Relaxed structures from a DFT study of these cases, among others:
- the reaction AlH* + F* + H2(g) → AlH2* + HF(g) at a top Al atom (originally bonded to 5 F) on α-AlF3(11-20)
- the reaction AlH2* + F* → Al vacancy + AlH2F(g) at a top Al atom (originally bonded to 5 F) on α-AlF3(11-20)
- the reaction Al* + 3 F* → Al vacancy + AlF3(g) at a top Al atom (originally bonded to 5 F) on α-AlF3(11-20)
- the reaction Al* + 3 F* + 2 H2(g) → Al vacancy + AlH2F(g) + 2 HF(g) at a top Al atom (originally bonded to 5 F) on α-AlF3(11-20)
- the vacancy left by removing a top Al atom (originally bonded to 5 F) and 3 F on α-AlF3(11-20)
- the etch reaction AlF3(s) + 2 H2(g) → AlH2F(g) + 2 HF(g) of bulk AlF3 (R-3c)
- gaseous AlH2F
- the reaction AlH* + F* + SiH4(g) → AlH2* + SiH3F(g) at a top Al atom (originally bonded to 5 F) on α-AlF3(11-20)

They can include metastable forms and reference structures, such as a clean host or a free molecule. Learned potentials proposed many of the starting structures, and made any amorphous part.

A slab (Al32F94H2), relaxed in r2SCAN+rVV10 with the first 20 atoms held:
128
Lattice="11.8504 0 0 4.3882 11.694 0 0 0 30" pbc="T T F"
F 0.965 1.328 6.005
F 8.915 1.521 6.021
F 5.028 4.251 6.005
F 12.96 4.435 6.013
F 9.062 7.156 6.022
F 5.164 7.356 6.008
F 13.143 10.1 6.006
F 9.213 10.267 6
F 6.961 2.878 6.901
F 11.018 5.801 6.902
F 15.077 8.724 6.902
F 7.287 11.648 6.902
Al 1.901 1.391 7.354
Al 7.961 1.445 7.357
Al 5.964 4.315 7.354
Al 12.016 4.366 7.356
Al 10.017 7.234 7.358
Al 4.225 7.288 7.354
Al 8.283 10.21 7.353
Al 14.081 10.161 7.354
F 12.881 2.877 7.973
F 5.093 5.801 7.972
F 9.154 8.725 7.973
F 13.212 11.648 7.974
F 6.494 0.763 8.126
F 3.366 2.07 8.126
F 10.555 3.692 8.139
F 7.428 4.997 8.126
F 2.763 6.612 8.135
F 11.484 7.914 8.128
F 6.822 9.533 8.144
F 15.546 10.843 8.124
F 1.316 0.5 8.757
F 8.546 2.333 8.763
F 5.376 3.423 8.754
F 12.602 5.256 8.757
F 9.435 6.349 8.764
F 4.806 8.177 8.762
F 13.492 9.27 8.755
F 8.872 11.103 8.753
F 10.855 1.419 9.239
F 3.066 4.339 9.231
F 7.114 7.263 9.248
F 11.179 10.184 9.23
Al 3.951 2.85 9.662
Al 9.972 2.911 9.672
Al 8.01 5.776 9.665
Al 14.027 5.827 9.664
Al 6.223 8.746 9.681
Al 12.067 8.697 9.664
Al 16.13 11.623 9.662
Al 10.296 11.674 9.661
F 4.931 1.415 10.119
F 8.987 4.343 10.126
F 13.047 7.264 10.122
F 5.252 10.188 10.127
F 7.318 0.601 10.567
F 2.546 2.223 10.572
F 11.369 3.532 10.6
F 6.597 5.149 10.56
F 3.571 6.437 10.599
F 10.662 8.07 10.574
F 7.633 9.366 10.588
F 14.724 10.979 10.56
F 4.577 3.685 11.149
F 13.406 4.989 11.143
F 12.685 9.543 11.149
F 9.669 10.838 11.148
F 0.51 0.769 11.15
F 9.351 2.075 11.156
F 8.633 6.613 11.154
F 5.575 7.919 11.171
F 6.965 2.874 11.575
F 11.017 5.798 11.618
F 7.279 11.64 11.599
F 15.031 8.687 11.652
Al 7.939 1.446 12.05
Al 5.994 4.307 12.045
Al 1.921 1.387 12.059
Al 12.016 4.376 12.081
Al 10.041 7.237 12.065
Al 4.178 7.258 12.104
Al 8.264 10.212 12.062
Al 14.098 10.167 12.053
F 12.902 2.881 12.498
F 5.119 5.792 12.503
F 9.155 8.728 12.493
F 13.224 11.664 12.477
F 7.433 4.885 12.931
F 15.543 10.739 12.936
F 6.517 0.869 12.961
F 3.358 1.943 12.962
F 10.618 3.809 13.037
H 2.856 6.689 12.966
F 11.468 7.818 12.964
F 6.844 9.641 12.983
F 1.337 0.609 13.596
F 8.515 2.235 13.586
F 5.451 3.503 13.58
F 12.656 5.187 13.567
F 9.455 6.461 13.603
F 4.776 8.053 13.633
F 13.513 9.446 13.6
F 8.847 11 13.595
F 3.145 4.346 13.67
F 7.133 7.273 13.744
F 10.864 1.427 13.756
F 11.167 10.183 13.757
Al 3.966 2.86 14.336
Al 2.305 5.861 14.329
Al 9.963 2.893 14.394
Al 7.98 5.771 14.351
Al 6.246 8.746 14.376
Al 12.072 8.713 14.357
Al 16.102 11.619 14.355
Al 10.316 11.677 14.366
F 13.149 7.33 14.742
F 4.931 1.413 14.822
F 8.983 4.352 14.828
F 5.26 10.193 14.82
F 6.97 5.661 15.647
F 6.867 0.046 15.714
F 3.052 2.867 15.702
H 3.073 5.838 15.687
F 11.159 8.601 15.719
F 15.13 11.51 15.676
F 10.778 2.857 15.818
F 7.138 8.768 15.757

A slab (Al32F94H2), relaxed in r2SCAN+rVV10 with the first 20 atoms held:
128
Lattice="11.8504 0 0 4.3882 11.694 0 0 0 30" pbc="T T F"
F 0.965 1.328 6.005
F 8.915 1.521 6.021
F 5.028 4.251 6.005
F 12.96 4.435 6.013
F 9.062 7.156 6.022
F 5.164 7.356 6.008
F 13.143 10.1 6.006
F 9.213 10.267 6
F 6.961 2.878 6.901
F 11.018 5.801 6.902
F 15.077 8.724 6.902
F 7.287 11.648 6.902
Al 1.901 1.391 7.354
Al 7.961 1.445 7.357
Al 5.964 4.315 7.354
Al 12.016 4.366 7.356
Al 10.017 7.234 7.358
Al 4.225 7.288 7.354
Al 8.283 10.21 7.353
Al 14.081 10.161 7.354
F 12.882 2.877 7.973
F 5.094 5.801 7.972
F 9.153 8.725 7.973
F 13.212 11.648 7.974
F 6.493 0.766 8.127
F 3.363 2.069 8.135
F 10.55 3.686 8.129
F 7.428 4.994 8.126
F 2.764 6.612 8.138
F 11.486 7.917 8.12
F 6.821 9.534 8.136
F 15.545 10.839 8.13
F 1.315 0.502 8.758
F 8.541 2.332 8.763
F 5.373 3.425 8.756
F 12.603 5.255 8.759
F 9.435 6.345 8.762
F 4.81 8.177 8.761
F 13.493 9.269 8.754
F 8.874 11.103 8.753
F 10.852 1.413 9.237
F 3.064 4.34 9.241
F 7.119 7.263 9.238
F 11.183 10.189 9.226
Al 3.951 2.851 9.668
Al 9.968 2.905 9.665
Al 8.007 5.772 9.663
Al 14.025 5.83 9.67
Al 12.066 8.698 9.658
Al 6.232 8.75 9.672
Al 16.131 11.621 9.667
Al 10.299 11.677 9.661
F 4.931 1.416 10.122
F 8.988 4.339 10.124
F 13.044 7.264 10.122
F 5.258 10.187 10.127
F 7.318 0.603 10.573
F 2.55 2.229 10.589
F 11.38 3.523 10.569
F 6.598 5.141 10.564
F 3.573 6.445 10.6
F 10.65 8.074 10.55
F 7.636 9.383 10.581
F 14.727 10.989 10.573
F 8.621 6.615 11.148
F 12.691 9.539 11.142
F 9.676 10.84 11.149
F 0.521 0.767 11.156
F 9.347 2.07 11.154
F 4.574 3.685 11.158
F 13.401 4.994 11.155
F 5.605 7.913 11.161
F 6.955 2.865 11.605
F 11.002 5.793 11.569
F 15.073 8.709 11.615
F 7.301 11.664 11.63
Al 10.039 7.233 12.043
Al 1.919 1.4 12.075
Al 7.944 1.437 12.062
Al 5.987 4.309 12.056
Al 11.988 4.374 12.053
Al 4.201 7.279 12.084
Al 8.274 10.215 12.063
Al 14.1 10.153 12.059
F 12.878 2.89 12.499
F 5.106 5.798 12.499
F 9.161 8.724 12.482
F 13.226 11.649 12.488
F 7.425 4.888 12.941
F 11.484 7.8 12.91
F 6.536 0.841 12.978
F 3.323 1.991 13.01
F 10.562 3.795 12.958
F 2.803 6.711 13.04
F 6.852 9.648 12.982
F 15.533 10.73 12.962
F 1.329 0.619 13.609
F 8.519 2.23 13.6
F 5.418 3.529 13.597
F 12.552 5.176 13.581
F 9.466 6.447 13.581
F 4.804 8.064 13.615
F 13.525 9.378 13.585
F 8.868 10.975 13.603
F 10.845 1.415 13.754
F 3.091 4.366 13.838
F 7.155 7.282 13.751
F 11.204 10.158 13.79
Al 3.968 2.862 14.401
Al 9.986 2.91 14.366
Al 7.993 5.775 14.35
Al 13.977 5.836 14.441
Al 12.07 8.632 14.354
Al 6.262 8.754 14.377
Al 10.333 11.646 14.381
Al 16.104 11.621 14.367
F 4.948 1.397 14.805
F 8.992 4.35 14.829
H 13.05 7.331 14.759
F 5.264 10.193 14.824
F 6.977 5.659 15.642
F 11.052 8.469 15.644
F 10.936 2.982 15.706
F 15.171 11.553 15.719
F 6.838 0.008 15.76
F 3.162 2.843 15.831
F 7.137 8.771 15.767
H 2.686 5.801 15.894

A slab (Al32F94H2), relaxed in r2SCAN+rVV10 with the first 20 atoms held:
128
Lattice="11.8504 0 0 4.3882 11.694 0 0 0 30" pbc="T T F"
F 0.965 1.328 6.005
F 8.915 1.521 6.021
F 5.028 4.251 6.005
F 12.96 4.435 6.013
F 9.062 7.156 6.022
F 5.164 7.356 6.008
F 13.143 10.1 6.006
F 9.213 10.267 6
F 6.961 2.878 6.901
F 11.018 5.801 6.902
F 15.077 8.724 6.902
F 7.287 11.648 6.902
Al 1.901 1.391 7.354
Al 7.961 1.445 7.357
Al 5.964 4.315 7.354
Al 12.016 4.366 7.356
Al 10.017 7.234 7.358
Al 4.225 7.288 7.354
Al 8.283 10.21 7.353
Al 14.081 10.161 7.354
F 12.881 2.877 7.974
F 5.093 5.801 7.972
F 9.154 8.725 7.973
F 13.212 11.648 7.974
F 6.495 0.764 8.127
F 3.368 2.073 8.117
F 10.552 3.688 8.135
F 7.428 4.995 8.127
F 2.763 6.614 8.136
F 11.483 7.914 8.131
F 6.821 9.532 8.135
F 15.544 10.839 8.13
F 1.31 0.499 8.755
F 8.542 2.333 8.764
F 5.375 3.423 8.752
F 12.602 5.256 8.759
F 9.436 6.347 8.764
F 4.811 8.177 8.759
F 13.492 9.271 8.757
F 8.875 11.102 8.753
F 10.85 1.414 9.241
F 3.064 4.344 9.228
F 7.121 7.263 9.244
F 11.182 10.186 9.235
Al 3.947 2.852 9.656
Al 9.969 2.907 9.67
Al 8.01 5.774 9.666
Al 14.027 5.829 9.668
Al 12.068 8.698 9.667
Al 6.233 8.75 9.672
Al 16.125 11.618 9.665
Al 10.298 11.678 9.662
F 4.927 1.417 10.116
F 8.988 4.341 10.126
F 13.047 7.264 10.125
F 5.257 10.186 10.124
F 2.533 2.223 10.548
F 7.316 0.604 10.574
F 11.37 3.536 10.585
F 6.601 5.146 10.563
F 3.575 6.45 10.594
F 10.663 8.071 10.577
F 7.642 9.373 10.579
F 14.726 10.979 10.579
F 0.508 0.762 11.149
F 4.57 3.694 11.139
F 9.348 2.071 11.158
F 13.407 4.989 11.152
F 8.637 6.61 11.156
F 5.596 7.922 11.162
F 12.69 9.537 11.155
F 9.675 10.842 11.15
F 6.96 2.873 11.585
F 11.031 5.807 11.629
F 7.286 11.647 11.589
F 15.052 8.699 11.651
Al 1.922 1.388 12.043
Al 5.984 4.305 12.049
Al 7.937 1.446 12.059
Al 12.007 4.367 12.072
Al 10.04 7.241 12.068
Al 4.201 7.274 12.086
Al 8.269 10.22 12.059
Al 14.094 10.159 12.073
F 12.89 2.874 12.482
F 5.118 5.8 12.491
F 9.155 8.733 12.494
F 13.213 11.655 12.491
F 3.351 1.986 12.918
F 7.422 4.879 12.941
F 6.511 0.881 12.971
F 10.587 3.801 12.996
F 2.831 6.647 13.041
F 11.457 7.83 12.976
F 6.848 9.647 12.972
F 15.524 10.737 12.973
F 1.347 0.61 13.584
F 8.521 2.231 13.596
F 5.4 3.529 13.575
F 12.632 5.106 13.61
F 9.454 6.459 13.602
F 4.795 8.065 13.618
F 13.499 9.406 13.613
F 8.841 11.015 13.593
F 7.137 7.274 13.736
F 10.865 1.428 13.767
H 3.15 4.351 13.83
F 11.167 10.208 13.792
Al 3.886 2.892 14.336
Al 5.905 0.017 14.379
Al 9.975 2.905 14.385
Al 7.977 5.772 14.351
Al 12.041 8.711 14.385
Al 6.261 8.752 14.369
Al 16.124 11.631 14.369
Al 2.199 5.783 14.471
F 4.896 1.451 14.815
F 8.981 4.355 14.829
F 13.06 7.289 14.816
F 5.278 10.196 14.82
F 2.856 2.727 15.617
F 6.838 0.098 15.731
F 6.969 5.673 15.65
F 11.093 8.617 15.727
F 7.154 8.763 15.748
F 15.191 11.549 15.72
F 10.854 2.94 15.771
H 2.863 5.719 15.878
